Relaxed structures: P42/mnm SnO2(110) on Cmcm Sr2Ta2O7(010)

3 cells of SnO2(110) on 3 of Sr2Ta2O7(010), with [1-10] along [10-1]; the film is strained by +3.4% and +1.0% in the plane and −0.4% along its normal. The learned potential PET-MAD placed the film on the substrate, for up to three pairs of terminations. DFT then relaxed up to 6 Å on each side of the interface, with the rest of the substrate held and the rest of the film rigid, and the same atoms of each slab alone.

The interface (156 O, 36 Sn, 24 Sr and 24 Ta atoms), relaxed in r2SCAN+rVV10:
240
Lattice="3.9549 5.6893 0 -7.9098 5.6893 0 0 0 60.48" pbc="T T F"
O -1.976 2.858 7.006
O 1.979 2.858 7.006
O -5.932 5.657 7.018
O -1.977 5.657 7.018
O 1.978 5.657 7.018
O -1.976 8.547 7.006
Sr -3.955 4.257 7.511
Sr 0 4.257 7.511
Sr -3.955 9.946 7.511
Ta -5.931 7.107 8.124
Ta -1.976 7.107 8.124
Ta 1.979 7.107 8.124
O 0 1.422 8.488
O -3.955 7.112 8.488
O 0 7.112 8.488
O -1.98 2.824 9.846
O -5.935 8.513 9.846
O -1.98 8.513 9.846
O -5.933 5.72 9.855
O -1.978 5.72 9.855
O 1.977 5.72 9.855
Sr 0.005 1.424 11.091
Ta -5.928 4.268 11.079
Ta -1.973 4.268 11.079
Ta 1.982 4.268 11.079
Sr -3.95 7.113 11.091
Sr 0.005 7.113 11.091
O -3.955 4.267 11.287
O 0 4.267 11.287
O -3.955 9.956 11.287
O -1.977 2.845 12.569
O 1.977 2.845 12.569
O -5.932 5.689 12.569
O -1.977 5.689 12.569
O 1.977 5.689 12.569
O -1.977 8.534 12.569
O 0 1.422 13.85
O -3.955 7.112 13.85
O 0 7.112 13.85
Sr -3.955 4.267 14.024
Sr 0 4.267 14.024
Sr -3.955 9.956 14.024
Ta -1.977 1.422 14.065
Ta -5.932 7.112 14.065
Ta -1.977 7.112 14.065
O -1.977 2.893 15.274
O 1.977 2.893 15.274
O -5.932 5.641 15.274
O -1.977 5.641 15.274
O 1.977 5.641 15.274
O -1.977 8.582 15.274
O -3.955 4.267 16.633
O 0 4.267 16.633
O -3.955 9.956 16.633
Ta -5.932 4.267 16.919
Ta -1.977 4.267 16.919
Ta 1.977 4.267 16.919
O -1.977 2.907 18.191
O 1.977 2.907 18.191
O -5.932 5.627 18.191
O -1.977 5.627 18.191
O 1.977 5.627 18.191
O -1.977 8.596 18.191
Sr 0 1.422 18.357
Sr -3.955 7.112 18.357
Sr 0 7.112 18.357
Sr -5.932 4.267 20.373
Sr -1.977 4.267 20.373
Sr 1.977 4.267 20.373
O 0 0.062 20.539
O 0 2.783 20.539
O -3.955 5.751 20.539
O 0 5.751 20.539
O -3.955 8.472 20.539
O 0 8.472 20.539
Ta 0 1.422 21.81
Ta -3.955 7.112 21.81
Ta 0 7.112 21.81
O -1.977 1.422 22.097
O -5.932 7.112 22.097
O -1.977 7.112 22.097
O 0 0.048 23.456
O 0 2.796 23.456
O -3.955 5.737 23.456
O 0 5.737 23.456
O -3.955 8.486 23.456
O 0 8.486 23.456
Sr -1.977 1.422 24.706
Ta -3.955 4.267 24.664
Ta 0 4.267 24.664
Sr -5.932 7.112 24.706
Sr -1.977 7.112 24.706
Ta -3.955 9.956 24.664
O -5.932 4.267 24.88
O -1.977 4.267 24.88
O 1.977 4.267 24.88
O 0 0 26.161
O -3.955 2.845 26.161
O 0 2.845 26.161
O -3.955 5.689 26.161
O 0 5.689 26.161
O -3.955 8.534 26.161
O -1.979 7.112 27.393
O -1.995 1.435 27.488
O -5.919 7.108 27.487
Sr -1.962 4.247 27.641
Sr -5.952 4.3 27.642
Sr 1.973 4.272 27.639
Ta -3.948 7.11 27.642
Ta -0.012 7.123 27.643
Ta -0.002 1.429 27.688
O -3.979 11.311 28.841
O 0.014 2.913 28.85
O -3.84 5.635 28.851
O -0.121 5.713 28.937
O -3.834 8.51 28.943
O -0.13 8.573 28.88
O 1.969 4.279 30.188
O -1.964 4.089 30.287
O -5.956 4.467 30.292
Ta -3.959 4.298 30.564
Ta 0.024 4.285 30.619
Ta -3.993 9.98 30.615
Sr -1.974 7.16 30.784
O -3.732 5.747 31.648
O 0.132 2.857 31.716
O 3.789 5.72 31.71
O -0.218 8.565 31.698
Sr -2.022 1.656 31.759
O -0.058 5.693 31.852
Sr -5.913 6.931 31.852
O -3.901 8.583 31.851
O -2.408 3.267 33.773
O -5.264 5.252 33.807
O 0.186 1.438 33.936
Sn -3.825 4.263 34.786
O 1.549 6.267 34.843
O -2.582 6.055 34.85
O -5.232 7.962 34.889
O -1.115 8.169 34.869
O 0.07 4.171 35.019
Sn -0.519 6.166 35.032
O -3.755 10.061 35.04
Sn -1.138 2.417 35.068
Sn 2.114 4.273 35.137
Sn -6.491 6.117 35.13
Sn -3.176 8.06 35.057
O -2.535 3.337 36.337
O -5.093 5.202 36.365
O 0.114 1.422 36.45
O 2.107 4.276 37.139
O -0.521 6.186 37.08
O -3.169 8.046 37.094
Sn 0.127 1.43 38.442
Sn -2.516 3.328 38.379
O -0.42 3.491 38.422
Sn -5.129 5.219 38.394
Sn 0.779 5.227 38.431
O -3.038 5.381 38.435
O 1.979 6.963 38.431
Sn -1.844 7.117 38.414
O -5.679 7.276 38.423
O -0.65 8.853 38.433
Sn -4.475 9.011 38.434
O -3.274 10.746 38.423
O 2.108 4.273 39.697
O -0.528 6.17 39.697
O -3.165 8.066 39.697
O 0.131 1.43 40.46
O -2.506 3.326 40.46
O -5.142 5.223 40.46
Sn -1.186 2.38 41.752
O 0.023 4.124 41.751
Sn -3.822 4.277 41.752
Sn 2.11 4.276 41.752
O -2.614 6.02 41.751
Sn -6.459 6.173 41.752
Sn -0.527 6.173 41.752
O 1.558 6.325 41.754
O -5.25 7.917 41.751
Sn -3.164 8.069 41.752
O -1.078 8.222 41.754
O -3.715 10.118 41.754
O 0.131 1.429 43.043
O -2.506 3.325 43.043
O -5.143 5.222 43.043
O 2.109 4.274 43.806
O -0.528 6.171 43.806
O -3.165 8.067 43.806
Sn 0.132 1.431 45.098
Sn -2.505 3.328 45.098
O -0.419 3.481 45.099
Sn -5.141 5.224 45.098
Sn 0.792 5.225 45.098
O -3.056 5.377 45.099
O 2 6.968 45.097
Sn -1.845 7.121 45.098
O -5.692 7.273 45.099
O -0.636 8.865 45.097
Sn -4.482 9.018 45.098
O -3.273 10.761 45.097
O 2.108 4.273 46.389
O -0.528 6.17 46.389
O -3.165 8.066 46.389
O 0.131 1.43 47.152
O -2.506 3.326 47.152
O -5.142 5.223 47.152
Sn -1.189 2.376 48.397
O 0.011 4.112 48.429
Sn -3.825 4.272 48.397
O -2.626 6.008 48.429
Sn -6.462 6.169 48.397
O 1.568 6.328 48.431
O -5.262 7.904 48.429
O -1.069 8.225 48.431
O -3.705 10.121 48.431
Sn 2.108 4.271 48.472
Sn -0.529 6.168 48.472
Sn -3.165 8.064 48.472
O 0.128 1.427 49.703
O -2.508 3.324 49.703
O -5.145 5.22 49.703
O 2.109 4.266 50.514
O -0.528 6.162 50.514
O -3.164 8.059 50.514
Sn 0.13 1.422 51.703
Sn -2.506 3.319 51.703
Sn -5.143 5.215 51.703
O -0.457 3.412 51.945
Sn 0.79 5.216 51.943
O -3.094 5.309 51.945
O 2.036 7.016 51.945
Sn -1.847 7.113 51.943
O -5.731 7.205 51.945
O -0.601 8.913 51.945
Sn -4.484 9.009 51.943
O -3.237 10.809 51.945
O 2.107 4.266 53.096
O -0.53 6.163 53.096
O -3.167 8.059 53.096

The strained slab of P42/mnm SnO2(110) alone (72 O and 36 Sn atoms), relaxed in r2SCAN+rVV10:
108
Lattice="3.9549 5.6893 0 -7.9098 5.6893 0 0 0 33.6" pbc="T T F"
O 0.106 1.464 7.131
O -2.531 3.361 7.131
O -5.167 5.257 7.131
Sn -1.212 2.413 8.282
O 0.035 4.213 8.297
Sn -3.848 4.309 8.282
O -2.601 6.11 8.297
Sn -6.485 6.206 8.282
O 1.497 6.302 8.296
O -5.238 8.006 8.297
O -1.14 8.198 8.296
O -3.777 10.095 8.296
Sn 2.084 4.309 8.527
Sn -0.552 6.206 8.527
Sn -3.189 8.102 8.527
O 0.107 1.465 9.716
O -2.529 3.362 9.715
O -5.166 5.258 9.715
O 2.085 4.311 10.519
O -0.551 6.208 10.519
O -3.188 8.104 10.519
Sn 0.108 1.467 11.75
Sn -2.528 3.364 11.75
O -0.43 3.526 11.794
Sn -5.165 5.26 11.75
Sn 0.768 5.26 11.828
O -3.067 5.423 11.795
O 1.966 6.994 11.795
Sn -1.869 7.157 11.828
O -5.703 7.319 11.795
O -0.671 8.89 11.796
Sn -4.506 9.053 11.828
O -3.308 10.787 11.796
O 2.087 4.313 13.074
O -0.55 6.209 13.074
O -3.187 8.106 13.074
O 0.109 1.469 13.836
O -2.527 3.365 13.836
O -5.164 5.262 13.836
Sn -1.208 2.419 15.128
O 0.001 4.163 15.128
Sn -3.844 4.316 15.128
Sn 2.088 4.316 15.128
O -2.635 6.06 15.128
Sn -6.481 6.212 15.128
Sn -0.549 6.212 15.128
O 1.537 6.365 15.13
O -5.272 7.956 15.128
Sn -3.185 8.108 15.128
O -1.1 8.261 15.13
O -3.736 10.157 15.13
O 0.109 1.468 16.42
O -2.528 3.365 16.42
O -5.164 5.261 16.42
O 2.087 4.314 17.182
O -0.55 6.21 17.182
O -3.186 8.107 17.182
Sn 0.111 1.471 18.474
Sn -2.526 3.367 18.474
O -0.441 3.52 18.476
Sn -5.163 5.264 18.474
Sn 0.77 5.264 18.474
O -3.077 5.416 18.476
O 1.979 7.008 18.474
Sn -1.867 7.16 18.474
O -5.714 7.313 18.476
O -0.658 8.904 18.474
Sn -4.503 9.057 18.474
O -3.294 10.801 18.474
O 2.087 4.313 19.766
O -0.55 6.209 19.766
O -3.187 8.106 19.766
O 0.109 1.469 20.528
O -2.527 3.365 20.528
O -5.164 5.262 20.528
Sn -1.21 2.415 21.774
O -0.011 4.151 21.805
Sn -3.847 4.312 21.774
Sn 2.087 4.311 21.849
O -2.647 6.047 21.805
Sn -6.484 6.208 21.774
Sn -0.55 6.207 21.849
O 1.546 6.367 21.808
O -5.284 7.944 21.805
Sn -3.187 8.104 21.849
O -1.09 8.264 21.808
O -3.727 10.16 21.808
O 0.107 1.467 23.08
O -2.53 3.363 23.08
O -5.166 5.26 23.08
O 2.087 4.305 23.891
O -0.549 6.202 23.891
O -3.186 8.098 23.891
Sn 0.109 1.462 25.08
Sn -2.528 3.358 25.08
Sn -5.165 5.255 25.08
O -0.479 3.452 25.322
O -3.116 5.348 25.322
Sn 0.768 5.255 25.32
O 2.014 7.056 25.321
O -5.752 7.245 25.322
Sn -1.869 7.152 25.32
Sn -4.505 9.048 25.32
O -0.623 8.952 25.321
O -3.259 10.849 25.321
O 2.085 4.306 26.472
O -0.552 6.202 26.472
O -3.188 8.099 26.472
